Relaxed point defects in BaGe7N10 (Pc)

Each is one defect in a periodic cell, named by the atoms that it adds and removes. Nearby atoms may have rearranged, and its site needn't be the most stable one. Unless it was free, the lattice is the bulk crystal's, which may come from another functional.

N in place of one Ba atom (Ba3Ge28N41, charge -4, atomic moments summing to 0.7 μB), loosely relaxed in r2SCAN:
72
Lattice="7.248 -7.0675 -0.007 7.248 7.0675 -0.007 -2.8049 0 9.7719" pbc="T T T"
N 7.659 -2.654 0.253
N 7.717 4.297 0.304
N 13.056 -0.649 0.739
Ge 5.91 -2.755 0.89
Ge 5.888 4.519 0.967
N 10.028 -3.933 1.409
N 10.179 3.28 1.381
Ge 11.373 -0.39 1.474
Ge 4.14 -0.099 1.513
Ge 8.861 -2.533 1.649
N 5.649 -1.084 1.571
Ge 8.92 4.61 1.644
N 9.445 -0.81 1.706
N 2.461 -0.845 1.891
N 5.931 2.751 1.972
N 5.785 -4.124 2.162
N 4.744 5.031 2.441
Ge 4.049 -4.413 2.7
Ge 4.174 3.027 2.693
N 11.142 0.848 2.931
N 3.944 1.067 2.97
N 8.059 -2.848 3.32
Ge 9.389 0.215 3.269
Ge 2.22 0.352 3.326
N 8.116 4.285 3.312
Ge 7.069 2.705 3.421
Ge 7.071 -4.441 3.464
N 7.864 1.099 3.538
N 0.577 1.006 3.61
N 3.693 -3.495 4.253
N 3.476 3.322 4.396
Ge 2.158 -2.537 4.627
Ge 9.318 -2.624 4.669
N 2.64 -0.767 4.817
N 9.681 -0.841 4.774
Ba 5.916 -0.577 4.834
Ba 5.807 6.349 4.806
N 6.24 2.964 5.148
N 6.271 -4.257 5.185
Ge 4.493 -4.305 5.736
Ge 4.492 2.797 5.827
N 1.566 -3.223 6.228
N 11.365 1.077 6.154
N 8.701 -3.166 6.301
Ge 9.798 0.249 6.299
Ge 2.722 0.234 6.389
Ge 7.486 -4.509 6.544
N 4.274 1.139 6.534
Ge 7.445 2.653 6.509
N 8.073 0.947 6.638
N 1.027 0.94 6.739
N 4.33 -2.977 7.037
N 4.293 4.209 7.068
Ge 2.615 -2.676 7.63
Ge 2.556 4.468 7.679
N -0.75 -1.095 7.778
N 9.568 -0.809 7.81
N 6.301 -1.062 7.888
N 2.508 -0.873 7.902
N 6.7 -4.206 8.199
Ge 0.722 -0.193 8.196
Ge 7.837 -0.159 8.158
N 6.652 2.952 8.166
Ge 5.634 -2.682 8.318
Ge 5.615 4.527 8.356
N 2.168 -3.469 9.208
N 2.164 3.681 9.273
Ge 7.88 2.601 9.516
Ge 0.67 2.619 9.576
Ba 4.581 0.622 9.704
N 1.137 0.84 9.683
N 7.865 0.802 9.724

N in place of one Ge atom (Ba4Ge27N41, charge +1), loosely relaxed in r2SCAN:
72
Lattice="7.248 -7.0675 -0.007 7.248 7.0675 -0.007 -2.8049 0 9.7719" pbc="T T T"
N 7.741 -2.983 0.38
N 7.592 4.26 0.38
Ge 5.925 -2.771 0.968
Ge 5.802 4.338 0.968
N 10.138 3.323 1.407
Ge 11.203 -0.185 1.469
Ge 4.104 -0.129 1.506
N 5.63 -1.082 1.58
N 12.758 -1.079 1.617
N 3.124 3.176 1.64
Ge 8.858 4.618 1.687
Ge 8.929 -2.633 1.751
N 9.488 -0.904 1.76
N 2.387 -0.782 1.903
N 5.695 -4.154 2.215
N 5.428 2.887 2.265
N 4.009 2.694 2.729
Ge 3.946 -4.362 2.782
N 10.972 0.9 2.992
N 3.848 1.233 2.976
N 7.625 1.011 3.146
N 8.052 -2.903 3.349
Ge 9.222 0.2 3.277
Ge 2.086 0.366 3.343
N 0.43 1.015 3.283
N 7.997 4.228 3.325
Ge 6.974 -4.417 3.527
Ge 6.927 2.634 3.484
N 3.737 3.455 4.022
N 3.588 -3.533 4.367
Ge 9.361 -2.696 4.604
Ba 5.779 6.372 4.622
Ge 2.042 -2.562 4.67
N 9.605 -0.881 4.779
N 2.546 -0.769 4.777
Ba 5.844 -0.692 4.956
N 6.255 2.799 5.208
N 6.258 -4.185 5.263
Ge 4.477 2.728 5.704
Ge 4.474 -4.322 5.819
N 8.932 -3.46 6.219
N 1.458 -3.162 6.312
Ge 9.846 0.177 6.318
Ge 2.577 0.202 6.372
N 11.409 1.058 6.39
N 4.112 1.136 6.458
Ge 7.479 -4.561 6.596
Ge 7.46 2.577 6.573
N 0.803 0.778 6.681
N 8.122 0.878 6.659
N 4.362 4.177 6.965
N 4.346 -2.978 7.116
Ge 2.634 4.363 7.616
Ge 2.615 -2.685 7.67
N 9.627 -0.911 7.848
N 2.437 -0.885 7.913
N 6.291 -1.031 8.055
Ge 0.661 -0.258 8.248
Ge 7.887 -0.211 8.183
N 6.659 2.869 8.238
N 6.761 -4.195 8.3
Ge 5.653 -2.688 8.406
Ge 5.591 4.406 8.388
N -0.924 -1.029 8.506
N 2.276 -3.556 9.247
N 2.25 3.572 9.227
Ba 4.43 0.657 9.631
Ge 7.918 2.649 9.58
Ba 4.336 -6.347 9.659
N 1.156 0.819 9.702
N 8.245 0.835 9.692
Ge 0.773 2.58 9.653

N in place of one Ge atom (Ba4Ge27N41, charge -1), loosely relaxed in r2SCAN:
72
Lattice="7.248 -7.0675 -0.007 7.248 7.0675 -0.007 -2.8049 0 9.7719" pbc="T T T"
Ba 7.29 0.552 0.112
N 7.679 4.055 0.337
N 7.701 -2.566 0.378
Ge 5.997 -2.824 0.966
Ge 5.905 4.244 0.965
N 10.229 -3.695 1.437
Ge 3.903 -0.283 1.485
Ge 11.381 -0.185 1.523
N 10.329 3.3 1.453
N 5.674 5.94 1.592
N 5.408 -1.262 1.692
N 2.14 -0.927 1.738
Ge 8.864 4.394 1.69
Ge 8.898 -2.463 1.789
N 9.637 -0.775 1.751
N 5.885 -4.367 2.208
N 5.716 2.817 2.204
N 7.863 -5.46 2.438
N 6.649 -5.312 2.798
Ge 3.963 2.644 2.796
Ge 4.093 -4.363 2.893
N 3.634 0.841 2.977
N 11.117 0.914 3.077
Ge 1.857 0.237 3.166
N 7.73 0.913 3.194
Ge 9.367 0.168 3.344
N 8.08 4.047 3.327
N 8.042 -2.551 3.373
Ge 7.005 2.532 3.518
N 3.691 -3.345 4.37
N 3.575 3.445 4.378
Ba 5.97 -1.072 4.646
Ge 2.005 -2.583 4.673
Ge 9.287 -2.609 4.667
N 9.89 -0.832 4.849
N 1.874 -0.724 4.781
Ba 5.8 6.787 4.938
N 6.266 2.739 5.237
N 6.177 -4.203 5.258
Ge 4.481 2.664 5.8
Ge 4.503 -4.18 5.901
N 8.698 -3.168 6.324
Ge 2.486 0.252 6.317
N 4.12 0.968 6.314
N 8.807 3.771 6.297
Ge 9.873 0.205 6.375
Ge 7.356 -4.408 6.569
N 11.31 1.255 6.578
Ge 7.489 2.513 6.585
N 8.136 0.818 6.699
N 0.811 0.976 6.751
N 4.346 -2.757 7.124
N 4.338 3.997 7.109
Ge 2.605 -2.635 7.679
Ge 2.615 4.344 7.665
N 2.302 -0.852 7.861
N 9.741 -0.91 7.912
N -1.014 -1.043 8.064
Ge 0.57 -0.186 8.2
N 6.634 -4.151 8.308
N 6.375 -0.931 8.31
Ge 7.994 -0.219 8.26
N 6.767 2.862 8.274
Ge 5.653 -2.565 8.437
Ge 5.623 4.345 8.387
N 2.36 -3.567 9.24
N 2.241 3.5 9.247
Ba 4.392 -6.376 9.42
Ge 0.655 2.632 9.617
Ge 8.032 2.611 9.603
N 0.916 0.8 9.748
N 8.497 0.848 9.728

N in place of one Ge atom (Ba4Ge27N41, charge -3), loosely relaxed in r2SCAN:
72
Lattice="7.248 -7.0675 -0.007 7.248 7.0675 -0.007 -2.8049 0 9.7719" pbc="T T T"
N 7.654 -2.865 0.296
Ba 7.326 0.211 0.303
N 7.692 4.501 0.301
Ge 5.865 -2.926 0.912
Ge 5.917 4.399 0.858
N 10.241 3.369 1.342
N 12.77 -0.969 1.364
Ge 11.145 -0.235 1.387
N 2.877 3.041 1.385
Ge 4.086 -0.161 1.523
Ge 8.92 4.618 1.637
Ge 8.879 -2.74 1.694
N 5.481 -1.316 1.684
N 9.474 -1.014 1.785
N 2.342 -0.762 1.767
N 5.743 -4.34 2.138
N 5.752 3.015 2.092
Ge 3.987 -4.453 2.707
Ge 4.06 2.789 2.841
N 10.953 0.822 2.94
N 7.682 1.036 2.936
N 3.905 0.936 3.093
Ge 9.214 0.165 3.247
N 8.009 -2.983 3.323
N 0.487 0.897 3.303
N 8.151 4.187 3.262
Ge 2.122 0.212 3.358
Ge 7.038 2.676 3.402
Ge 7.018 -4.556 3.494
N 3.712 4.109 3.986
N 3.705 -3.613 4.293
Ge 2.131 -2.684 4.628
Ge 9.337 -2.61 4.612
Ba 5.969 -0.516 4.731
N 2.454 -0.924 4.777
N 9.182 -0.766 4.827
Ba 5.586 5.93 4.833
N 6.197 2.819 5.006
N 6.31 -4.439 5.237
Ge 4.525 -4.451 5.752
N 8.79 3.739 6.221
N 8.79 -3.214 6.256
Ge 2.984 0.064 6.317
Ge 9.623 0.272 6.323
N 11.271 0.988 6.329
Ge 7.277 2.684 6.423
Ge 7.615 -4.601 6.551
N 7.902 0.98 6.68
N 1.253 0.898 6.758
N 4.345 -3.164 7.071
N 3.995 2.19 7.076
N 4.343 4.832 7.074
Ge 2.623 -2.837 7.62
Ge 2.636 4.569 7.592
N 6.14 -1.098 7.939
N 2.58 -1.043 7.925
N 9.411 -0.741 7.886
Ge 7.658 -0.168 8.135
N 4.338 2.058 8.148
N 6.701 3.181 8.129
N 6.76 -4.306 8.213
Ge 0.93 -0.194 8.219
Ge 5.637 -2.789 8.322
N -0.743 -0.79 8.298
Ge 5.617 4.702 8.33
N 2.296 -3.777 9.179
N 2.178 3.744 9.175
Ba 4.434 -6.433 9.495
Ge 7.821 2.648 9.471
Ge 0.811 2.585 9.554
N 1.423 0.845 9.729
N 7.734 0.828 9.71

N in place of one Ge atom (Ba4Ge27N41, charge -5), loosely relaxed in r2SCAN:
72
Lattice="7.248 -7.0675 -0.007 7.248 7.0675 -0.007 -2.8049 0 9.7719" pbc="T T T"
N 3.88 0.798 0.05
Ba 7.239 0.407 0.176
N 7.661 4.592 0.308
N 7.662 -2.663 0.383
Ge 5.886 4.372 0.89
Ge 5.919 -3.06 1.171
N 12.744 -1.023 1.346
Ge 11.262 -0.063 1.456
N 9.892 3.155 1.488
N 3.005 3.31 1.461
N 5.614 -1.267 1.623
N 6.192 -4.983 1.662
Ge 4.123 -0.23 1.662
Ge 8.869 4.669 1.75
Ge 8.87 -2.529 1.772
N 9.553 -0.788 1.775
N 2.363 -0.75 1.967
N 5.787 3.076 2.186
N 7.292 -5.396 2.251
Ge 4.16 -4.195 2.77
Ge 4.062 2.593 2.811
N -0.033 0.606 3.008
N 11.08 1.004 3
N 4.508 0.861 3.074
N 7.983 -2.649 3.343
Ge 9.36 0.282 3.321
N 7.734 1.057 3.287
Ge 1.902 0.562 3.449
N 8.045 4.298 3.401
Ge 7.04 2.719 3.488
N 3.663 3.592 4.322
N 3.483 -3.643 4.457
Ba 5.993 -0.814 4.536
Ge 9.257 -2.633 4.601
Ge 2.046 -2.55 4.769
N 9.742 -0.807 4.817
N 2.349 -0.762 4.87
Ba 5.693 6.621 4.859
N 6.265 2.918 5.22
N 6.121 -4.486 5.263
Ge 4.49 2.81 5.794
Ge 4.445 -4.325 5.904
N 8.68 -3.218 6.258
N 1.463 -3.2 6.415
Ge 2.665 0.249 6.381
Ge 9.738 0.194 6.363
Ge 7.369 -4.513 6.531
N 4.202 1.169 6.483
N 11.219 1.14 6.646
Ge 7.42 2.587 6.603
N 7.99 0.849 6.65
N 0.989 0.973 6.822
N 4.304 4.229 7.055
N 4.288 -2.977 7.204
Ge 2.545 4.365 7.626
Ge 2.58 -2.662 7.785
N 9.536 -0.908 7.887
N -0.844 -0.999 7.997
N 2.484 -0.841 7.952
N 6.242 -1.027 8.181
Ge 7.803 -0.197 8.212
N 6.703 -4.201 8.297
Ge 0.736 -0.172 8.268
N 6.592 2.901 8.251
Ge 5.611 4.485 8.362
Ge 5.606 -2.689 8.465
N 2.303 3.467 9.2
Ba 4.374 -6.557 9.42
N 2.119 -3.462 9.352
Ge 0.714 2.593 9.628
Ge 7.804 2.687 9.642
N 8.192 0.899 9.654

N in place of one Ge atom (Ba4Ge27N41, charge -2, atomic moments summing to 0.7 μB), loosely relaxed in r2SCAN:
72
Lattice="7.248 -7.0675 -0.007 7.248 7.0675 -0.007 -2.8049 0 9.7719" pbc="T T T"
Ba 7.25 0.552 -0.003
N 7.667 -2.627 0.343
N 7.67 4.217 0.353
Ge 5.932 -2.778 0.923
Ge 5.894 4.286 0.953
N 10.233 -3.686 1.444
Ge 3.919 -0.226 1.535
Ge 11.293 -0.203 1.484
N 10.208 3.294 1.452
N 12.855 -1.095 1.555
N 5.427 -1.215 1.674
N 9.55 -0.804 1.734
Ge 8.856 4.522 1.728
Ge 8.837 -2.509 1.78
N 2.187 -0.838 1.854
N 7.712 -5.214 2.123
N 5.703 -4.232 2.132
N 5.74 2.913 2.224
N 6.566 -5.186 2.544
Ge 3.992 2.673 2.81
Ge 3.993 -4.404 2.852
N 3.776 0.877 3.031
N 11.073 0.872 3.036
N 7.72 0.982 3.221
Ge 9.312 0.152 3.329
N 7.988 -2.579 3.372
Ge 1.941 0.298 3.415
N 8.093 4.165 3.392
Ge 7.027 2.619 3.531
N 3.657 -3.55 4.409
N 3.563 3.461 4.392
Ba 5.831 -0.992 4.58
Ge 2.096 -2.617 4.737
Ge 9.241 -2.638 4.659
N 9.803 -0.85 4.836
Ba 5.876 6.859 4.78
N 2.607 -0.877 4.875
N 6.253 2.782 5.238
N 6.203 -4.45 5.254
Ge 4.482 2.735 5.836
Ge 4.536 -4.312 5.9
N 8.69 -3.224 6.323
N 8.753 3.79 6.335
Ge 2.662 0.181 6.406
Ge 9.836 0.167 6.365
Ge 7.409 -4.533 6.554
N 4.179 1.113 6.574
N 11.307 1.15 6.6
Ge 7.454 2.512 6.595
N 8.1 0.818 6.683
N 0.914 0.855 6.715
N 4.353 -2.883 7.109
N 4.34 4.122 7.098
Ge 2.618 -2.681 7.677
Ge 2.595 4.341 7.662
N 9.663 -0.923 7.91
N 2.432 -0.891 7.97
N -0.905 -1.047 8.146
Ge 0.681 -0.213 8.235
Ge 7.926 -0.225 8.232
N 6.67 -4.214 8.291
N 6.332 -0.994 8.251
N 6.695 2.847 8.275
Ge 5.65 -2.643 8.417
Ge 5.628 4.383 8.4
N 2.285 -3.567 9.232
N 2.26 3.49 9.246
Ba 4.42 -6.5 9.395
Ge 0.669 2.625 9.631
Ge 7.959 2.618 9.608
N 8.377 0.843 9.708
N 1.013 0.818 9.759

N in place of one Ge atom (Ba4Ge27N41, charge -4, atomic moments summing to 0.6 μB), loosely relaxed in r2SCAN:
72
Lattice="7.248 -7.0675 -0.007 7.248 7.0675 -0.007 -2.8049 0 9.7719" pbc="T T T"
Ba 7.384 0.157 0.243
N 7.653 -2.857 0.272
N 7.677 4.536 0.281
Ge 5.864 -2.922 0.895
Ge 5.908 4.422 0.862
N 10.193 3.332 1.331
Ge 11.197 -0.245 1.382
N 2.826 2.982 1.403
N 12.834 -0.952 1.456
Ge 4.088 -0.152 1.5
Ge 8.911 4.638 1.619
Ge 8.877 -2.745 1.672
N 5.474 -1.317 1.666
N 9.523 -1.037 1.766
N 2.343 -0.747 1.784
N 5.735 -4.331 2.133
N 5.742 3.037 2.095
Ge 3.971 -4.456 2.693
Ge 4.051 2.783 2.838
N 10.972 0.817 2.922
N 7.715 1.051 2.875
N 3.935 0.935 3.078
Ge 9.23 0.163 3.206
N 7.99 -2.965 3.291
N 8.132 4.225 3.259
Ge 2.162 0.213 3.389
Ge 7.054 2.674 3.374
Ge 7.019 -4.549 3.489
N 0.529 0.908 3.466
N 3.697 4.072 4.015
N 3.622 -3.682 4.299
Ge 2.116 -2.648 4.634
Ge 9.308 -2.611 4.593
Ba 5.979 -0.446 4.735
Ba 5.593 5.911 4.734
N 2.592 -0.921 4.784
N 9.204 -0.76 4.786
N 6.215 2.717 4.985
N 6.293 -4.395 5.22
Ge 4.518 -4.457 5.74
N 8.708 -3.157 6.233
N 8.71 3.835 6.236
Ge 3.074 0.178 6.33
Ge 9.678 0.224 6.304
N 11.322 0.961 6.305
Ge 7.284 2.641 6.417
Ge 7.61 -4.608 6.527
N 1.219 0.865 6.71
N 7.979 0.969 6.687
N 4.322 -3.184 7.068
N 4.409 4.963 7.069
N 3.544 2.455 7.437
Ge 2.61 -2.787 7.609
Ge 2.705 4.443 7.558
N 9.47 -0.809 7.836
N 6.186 -1.13 7.906
N 2.649 -0.996 7.921
Ge 7.729 -0.23 8.113
N 6.643 3.056 8.121
N 6.743 -4.344 8.2
Ge 0.987 -0.188 8.214
Ge 5.643 -2.807 8.294
Ge 5.657 4.642 8.311
N 4.088 2.056 8.392
N -0.603 -0.919 8.485
N 2.257 -3.728 9.164
N 1.99 3.95 9.24
Ba 4.465 -6.549 9.324
Ge 7.816 2.616 9.458
Ge 0.794 2.601 9.561
N 7.818 0.788 9.684
N 1.439 0.874 9.719

N in place of one Ge atom (Ba4Ge27N41, charge +2, atomic moments summing to 0.7 μB), loosely relaxed in r2SCAN:
72
Lattice="7.248 -7.0675 -0.007 7.248 7.0675 -0.007 -2.8049 0 9.7719" pbc="T T T"
N 7.663 -2.677 0.296
N 7.737 4.116 0.36
Ge 5.933 -2.716 0.922
Ge 5.948 4.29 0.915
N 2.878 3.19 1.429
N 12.915 -1.082 1.478
Ge 3.981 -0.214 1.52
Ge 11.343 -0.222 1.503
N 10.434 3.399 1.47
Ge 8.901 -2.544 1.602
N 5.502 -1.146 1.674
Ge 8.931 4.496 1.711
N 2.182 -0.794 1.818
N 9.624 -0.92 1.85
N 6.067 -4.177 2.241
N 5.734 2.935 2.193
Ge 4.018 2.699 2.776
Ge 4.193 -4.386 2.874
N 7.298 -4.374 2.882
N 11.116 0.885 3.045
N 7.7 -5.558 3.06
N 3.813 0.891 3.06
N 7.714 1.007 3.141
N 7.946 -3.135 3.197
Ge 9.313 0.228 3.282
Ge 2.061 0.304 3.314
N 8.124 4.143 3.339
Ge 7.036 2.638 3.479
N 3.594 3.518 4.349
N 3.762 -3.398 4.357
Ge 9.222 -2.751 4.635
Ge 2.093 -2.582 4.668
N 9.43 -0.917 4.754
N 2.007 -0.721 4.836
Ba 5.936 -0.56 4.901
Ba 5.818 6.371 5.026
N 6.255 2.807 5.208
N 6.095 -4.699 5.316
Ge 4.477 2.735 5.81
Ge 4.373 -4.306 5.884
N 1.6 -3.311 6.275
N 8.62 -3.263 6.273
Ge 9.714 0.117 6.29
Ge 2.544 0.222 6.399
N 4.124 1.058 6.395
N 11.221 1.101 6.484
Ge 7.371 -4.554 6.638
Ge 7.478 2.565 6.574
N 8.041 0.844 6.674
N 0.856 0.886 6.805
N 4.349 -2.885 7.072
N 4.305 4.105 7.075
Ge 2.55 4.343 7.637
Ge 2.625 -2.696 7.681
N 2.375 -0.911 7.912
N 9.6 -0.926 7.854
N -0.995 -1.025 8.057
N 6.267 -0.953 8.166
Ge 7.872 -0.205 8.234
N 6.637 -4.193 8.305
Ge 0.619 -0.257 8.258
N 6.745 2.905 8.254
Ge 5.636 -2.607 8.369
Ge 5.61 4.384 8.391
N 2.36 -3.629 9.244
N 2.253 3.493 9.228
Ba 4.299 -6.355 9.4
Ge 0.688 2.579 9.59
Ge 7.984 2.621 9.605
Ba 4.368 0.675 9.706
N 1.046 0.787 9.743
N 8.301 0.823 9.74

Ba in place of one N atom (Ba5Ge28N39, charge +1), loosely relaxed in r2SCAN:
72
Lattice="7.248 -7.0675 -0.007 7.248 7.0675 -0.007 -2.8049 0 9.7719" pbc="T T T"
N 7.668 -2.99 0.318
N 7.725 4.386 0.404
Ge 5.92 4.26 0.812
Ge 5.899 -2.82 0.936
N 12.618 -1.106 0.995
Ge 11.09 -0.242 1.289
N 5.645 -1.148 1.549
Ge 4.122 -0.201 1.518
N 10.119 3.164 1.453
N 2.967 3.276 1.451
Ge 8.822 -2.595 1.693
N 9.387 -0.857 1.71
Ge 8.991 4.554 1.748
N 2.421 -0.834 1.984
N 5.754 -4.2 2.178
N 5.798 3.116 2.239
Ba -0.251 -0.186 2.663
Ge 4.039 -4.492 2.755
Ge 4.095 2.721 2.798
N 11.13 0.749 2.908
N 4.193 0.904 3.044
Ge 9.311 0.222 3.257
N 7.775 1.131 3.294
N 7.993 -2.757 3.353
N 8.127 4.348 3.412
Ge 7.077 2.767 3.525
Ge 7.095 -4.436 3.553
Ge 2.458 0.344 3.64
N 3.547 -3.761 4.345
N 3.646 3.577 4.357
Ge 2.195 -2.591 4.739
Ge 9.286 -2.632 4.653
N 9.643 -0.831 4.762
Ba 5.951 -0.669 4.76
N 2.986 -0.954 4.989
N 6.224 2.98 5.212
N 6.229 -4.204 5.286
Ba 5.531 6.093 5.525
Ge 4.479 -4.347 5.816
Ge 4.465 2.797 5.851
N 8.765 -3.295 6.274
N 1.466 -3.16 6.324
Ge 9.654 0.222 6.263
N 11.238 1.079 6.444
Ge 2.708 0.173 6.458
Ge 7.485 -4.572 6.565
N 0.895 0.774 6.639
N 7.955 0.903 6.601
N 4.181 1.193 6.594
Ge 7.408 2.643 6.564
N 4.321 4.248 7.095
N 4.278 -3.111 7.18
Ge 2.554 4.402 7.645
Ge 2.579 -2.685 7.699
N 9.506 -0.868 7.789
N 2.446 -0.89 8.004
N 6.192 -1.048 8.083
N -0.968 -0.934 8.126
Ge 7.76 -0.21 8.113
N 6.711 -4.254 8.245
Ge 0.68 -0.206 8.241
N 6.627 2.957 8.23
Ge 5.619 -2.718 8.377
Ge 5.598 4.488 8.449
Ba 4.172 -5.969 9.09
N 2.212 -3.595 9.239
N 2.328 3.385 9.153
N 8.087 0.849 9.596
Ge 0.701 2.59 9.604
Ge 7.851 2.644 9.562
Ba 4.436 0.651 9.669
N 1.062 0.811 9.746

Ba in place of one N atom (Ba5Ge28N39, charge +3), loosely relaxed in r2SCAN:
72
Lattice="7.248 -7.0675 -0.007 7.248 7.0675 -0.007 -2.8049 0 9.7719" pbc="T T T"
N 7.671 -2.931 0.288
N 7.716 4.192 0.416
Ge 5.894 4.244 0.782
Ge 5.915 -2.844 0.902
N 12.651 -1.081 0.99
Ge 11.09 -0.209 1.268
N 2.93 3.238 1.426
N 10.368 3.417 1.376
Ge 4.047 -0.225 1.531
Ge 8.85 -2.584 1.641
N 5.516 -1.259 1.665
N 9.424 -0.87 1.734
Ge 8.984 4.558 1.711
N 2.23 -0.73 1.916
N 5.879 -4.358 2.134
N 5.748 3.208 2.291
Ge 4.096 -4.441 2.729
Ge 4.055 2.762 2.796
N 11.075 0.822 2.881
N 4.027 0.936 3.035
Ba 6.657 6.535 2.997
Ge 9.284 0.234 3.244
N 7.708 1.088 3.162
N 8.054 -2.825 3.337
N 8.186 4.232 3.36
Ge 7.118 -4.389 3.52
Ge 2.281 0.414 3.478
Ge 7.061 2.731 3.504
N 3.77 -3.514 4.271
N 3.565 3.497 4.392
Ge 2.205 -2.586 4.682
Ge 9.303 -2.586 4.683
N 9.662 -0.792 4.755
Ba 5.841 -0.597 4.779
N 2.584 -0.789 4.878
N 6.29 -4.672 5.174
N 6.244 3.021 5.199
Ge 4.508 -4.318 5.759
Ge 4.491 2.796 5.856
Ba 5.525 6.358 5.92
N 1.6 -3.264 6.267
N 8.647 -3.206 6.28
Ge 9.646 0.266 6.266
Ge 2.708 0.186 6.476
N 4.222 1.145 6.527
N 11.152 1.231 6.532
Ge 7.446 2.648 6.532
Ge 7.511 -4.614 6.589
N 7.918 0.883 6.556
N 0.934 0.772 6.749
N 4.428 -2.927 6.991
N 4.308 4.216 7.122
Ge 2.698 -2.729 7.633
Ge 2.524 4.43 7.636
N 9.536 -0.833 7.787
N 2.501 -0.947 7.981
Ge 7.782 -0.178 8.114
N 6.675 -4.285 8.229
N 6.242 -1.021 8.246
N 6.697 2.969 8.198
N -0.911 -0.99 8.349
Ge 0.753 -0.271 8.315
Ge 5.664 -2.694 8.353
Ge 5.597 4.414 8.481
N 2.27 3.413 9.135
N 2.354 -3.676 9.167
Ba 4.193 -6.051 9.274
Ge 7.932 2.681 9.511
N 8.088 0.887 9.599
Ge 0.686 2.556 9.585
Ba 4.45 0.609 9.725
N 1.173 0.799 9.765

Ba in place of one N atom (Ba5Ge28N39, charge +5), loosely relaxed in r2SCAN:
72
Lattice="7.248 -7.0675 -0.007 7.248 7.0675 -0.007 -2.8049 0 9.7719" pbc="T T T"
N 7.688 -2.953 0.273
N 7.674 4.424 0.354
Ge 5.906 -2.888 0.787
Ge 5.911 4.455 0.933
Ge 4.268 -0.189 1.279
N 10.183 3.327 1.355
N 12.882 -0.898 1.498
Ge 11.214 -0.21 1.456
N 2.769 2.966 1.497
N 5.638 -1.29 1.584
Ge 8.859 -2.668 1.652
Ge 8.906 4.571 1.686
N 9.57 -1.017 1.849
N 2.475 -0.81 1.899
N 5.729 -4.217 2.171
N 5.732 3.156 2.233
Ge 3.92 -4.45 2.707
Ge 4.056 2.709 2.787
Ba -0.01 0.562 2.907
N 4.362 0.867 2.943
N 11.025 0.842 3.011
N 7.725 1.09 3.181
N 8.101 -3.005 3.347
Ge 9.256 0.177 3.283
N 8.098 4.301 3.354
Ge 3.071 -0.22 3.504
Ge 7.022 2.722 3.476
Ge 6.413 -3.46 3.676
N 3.775 -3.462 4.259
N 3.554 3.437 4.388
Ge 2.116 -2.701 4.689
Ge 9.285 -2.652 4.72
N 9.527 -0.845 4.817
N 2.533 -0.906 5.006
N 6.222 -4.454 5.189
Ba 6.109 -0.39 5.198
N 6.205 2.864 5.205
Ba 5.321 5.97 5.269
Ge 4.427 -4.355 5.794
Ge 4.445 2.737 5.875
N 8.83 3.681 6.25
N 8.647 -3.197 6.333
Ge 9.672 0.23 6.318
N 11.259 1.071 6.357
Ge 2.67 0.2 6.534
N 4.209 1.085 6.538
Ge 7.488 -4.573 6.576
N 0.893 0.797 6.574
Ge 7.396 2.605 6.575
N 7.994 0.896 6.728
N 4.345 -3.003 7.055
N 4.247 4.157 7.1
Ge 2.618 -2.756 7.629
Ge 2.507 4.446 7.698
N 9.603 -0.814 7.884
N -1.027 -0.967 7.983
N 2.359 -0.983 7.954
N 6.274 -1.073 8.054
Ge 0.606 -0.261 8.127
N 6.669 -4.305 8.226
Ge 7.834 -0.236 8.237
N 6.626 2.961 8.219
Ge 5.65 -2.72 8.335
Ge 5.559 4.468 8.4
Ba 4.355 -6.158 9.009
N 2.294 -3.756 9.137
N 2.089 3.74 9.322
Ge 7.868 2.611 9.518
N 1.155 0.822 9.574
Ge 0.676 2.592 9.598
Ba 4.656 0.598 9.752
N 7.942 0.807 9.751

Ba in place of one N atom (Ba5Ge28N39, charge +2, atomic moments summing to 0.8 μB), loosely relaxed in r2SCAN:
72
Lattice="7.248 -7.0675 -0.007 7.248 7.0675 -0.007 -2.8049 0 9.7719" pbc="T T T"
N 7.667 -2.946 0.294
N 7.716 4.258 0.416
Ge 5.902 4.277 0.801
Ge 5.903 -2.842 0.902
N 12.67 -1.051 1
Ge 11.101 -0.213 1.284
N 2.924 3.236 1.439
N 10.297 3.357 1.393
Ge 4.068 -0.212 1.519
N 5.547 -1.228 1.617
Ge 8.833 -2.585 1.662
N 9.426 -0.87 1.736
Ge 8.989 4.575 1.724
N 2.293 -0.746 1.944
N 5.825 -4.299 2.118
N 5.755 3.209 2.286
Ge 4.084 -4.452 2.728
Ge 4.063 2.75 2.798
Ba -0.469 -0.363 2.93
N 11.091 0.805 2.895
N 4.121 0.926 3.029
N 7.734 1.122 3.168
N 8.003 -2.778 3.34
Ge 9.293 0.234 3.251
N 8.174 4.284 3.383
Ge 7.14 -4.436 3.476
Ge 7.064 2.76 3.51
Ge 2.383 0.391 3.565
N 3.721 -3.592 4.289
N 3.571 3.518 4.384
Ge 2.221 -2.596 4.703
Ge 9.275 -2.6 4.669
Ba 5.863 -0.634 4.735
N 9.647 -0.801 4.764
N 2.818 -0.872 4.925
N 6.265 -4.63 5.186
N 6.232 3.017 5.203
Ge 4.511 -4.341 5.775
Ba 5.473 6.276 5.808
Ge 4.476 2.797 5.854
N 1.564 -3.248 6.28
N 8.654 -3.227 6.278
Ge 9.627 0.257 6.272
Ge 2.734 0.164 6.479
N 11.149 1.193 6.53
Ge 7.426 2.647 6.541
Ge 7.499 -4.629 6.565
N 7.903 0.883 6.569
N 4.223 1.162 6.558
N 0.941 0.75 6.698
N 4.397 -2.969 7.026
N 4.297 4.22 7.122
Ge 2.672 -2.727 7.644
Ge 2.513 4.422 7.638
N 9.512 -0.843 7.79
N 2.489 -0.944 7.997
Ge 7.763 -0.188 8.121
N 6.684 -4.293 8.225
N 6.226 -1.04 8.246
N 6.673 2.974 8.207
N -0.933 -0.969 8.271
Ge 0.734 -0.256 8.282
Ge 5.651 -2.716 8.361
Ge 5.589 4.44 8.474
Ba 4.172 -6.026 9.235
N 2.319 -3.667 9.172
N 2.266 3.437 9.158
Ge 7.909 2.673 9.523
N 8.07 0.877 9.605
Ge 0.684 2.568 9.592
Ba 4.45 0.601 9.74
N 1.149 0.806 9.744
